Relaxed point defects in RbPrB12 (Fm-3m)

Each is one defect in a periodic cell, named by the atoms that it adds and removes. Nearby atoms may have rearranged, and its site needn't be the most stable one. Unless it was free, the lattice is the bulk crystal's, which may come from another functional.

One interstitial Ar atom (ArB96Pr8Rb8), relaxed in r2SCAN with the lattice free:
113
Lattice="8.4568 8.4509 0 0 -8.4509 8.4568 16.9136 16.9019 -16.9136" pbc="T T T"
B 19.034 18.995 -16.054
B 23.256 23.237 -16.035
B 16.056 14.785 -14.793
B 19.028 17.748 -14.8
B 20.282 18.995 -14.806
B 23.253 21.991 -14.803
B 14.806 14.785 -13.543
B 19.036 19 -13.55
Rb 16.914 12.742 -12.685
Pr 16.914 16.849 -12.685
B 14.806 14.785 -11.828
B 19.021 14.785 -11.828
B 19.036 19 -11.82
B 23.226 19.057 -11.807
B 13.539 10.561 -10.557
B 14.796 13.54 -10.567
B 19.031 13.54 -10.567
B 16.056 14.785 -10.578
B 17.771 14.785 -10.578
B 20.264 14.786 -10.571
B 19.023 16.036 -10.576
B 19.028 17.748 -10.571
B 23.252 17.762 -10.567
B 20.282 18.995 -10.565
B 16.035 10.606 -10.541
B 14.775 11.833 -10.547
B 10.577 10.544 -9.317
B 14.786 10.561 -9.311
B 14.799 14.786 -9.335
B 19.028 14.786 -9.335
Rb 12.685 12.644 -8.457
Pr 21.142 16.791 -8.457
Rb 8.457 8.442 -8.445
Pr 16.914 12.694 -8.42
B 14.793 10.544 -7.597
B 10.585 10.561 -7.603
B 19.105 14.775 -7.642
B 16.011 14.743 -6.484
B 17.817 14.743 -6.484
B 16.049 10.549 -6.35
B 17.778 10.549 -6.35
B 11.831 10.561 -6.356
B 14.785 11.795 -6.357
B 19.042 11.795 -6.357
B 14.775 13.51 -6.367
B 19.052 13.51 -6.367
B 20.328 14.775 -6.42
B 10.564 7.565 -6.336
B 14.804 7.585 -6.338
B 10.575 9.311 -6.347
B 14.799 9.297 -6.343
B 13.545 10.544 -6.349
B 22.02 14.786 -6.343
B 10.713 6.292 -5.131
B 14.792 10.549 -5.093
Pr 4.265 4.243 -4.228
Pr 12.649 4.243 -4.228
Ar 8.457 6.749 -4.228
Rb 12.674 8.442 -4.228
Rb 16.914 12.49 -4.228
B 14.792 10.549 -3.364
B 10.713 6.292 -3.325
B 3.374 2.11 -2.101
B 6.328 3.344 -2.1
B 10.585 3.344 -2.1
B 6.318 5.059 -2.09
B 10.595 5.059 -2.09
B 13.564 6.335 -2.114
B 10.564 7.565 -2.121
B 14.804 7.585 -2.119
B 10.575 9.311 -2.11
B 14.799 9.297 -2.114
B 13.545 10.544 -2.108
B 16.049 10.549 -2.106
B 17.778 10.549 -2.106
B 7.554 6.292 -1.972
B 9.36 6.292 -1.972
B 11.871 6.324 -2.037
B 2.128 2.11 -0.854
B 6.336 2.093 -0.86
B 10.648 6.324 -0.814
Rb 4.228 4.193 0
Pr 8.457 4.243 -0.036
Pr 12.685 8.34 0
Rb 8.457 8.442 -0.012
B 14.722 6.324 0.814
B 6.329 2.11 0.854
B 10.571 6.335 0.878
B 13.5 6.324 2.037
B 0.857 -2.117 2.121
B 2.109 -0.866 2.119
B 6.349 -0.886 2.121
B 6.339 0.86 2.11
B 5.083 2.11 2.101
B 7.579 2.155 2.084
B 9.335 2.155 2.084
B 6.318 3.382 2.09
B 10.595 3.382 2.09
B 10.575 5.089 2.111
B 11.807 6.335 2.114
B 6.201 -2.159 3.325
B 2.107 -2.117 3.371
B 6.313 2.155 3.35
B 10.601 2.155 3.35
Rb 4.24 -0.009 4.228
Pr 8.457 0.815 4.228
B 6.201 -2.159 5.131
B 10.601 2.155 5.107
B 6.349 -0.886 6.336
B 0.878 -6.296 6.373
B 2.138 -5.069 6.367
B 5.043 -2.127 6.42
B 6.265 -2.127 7.642
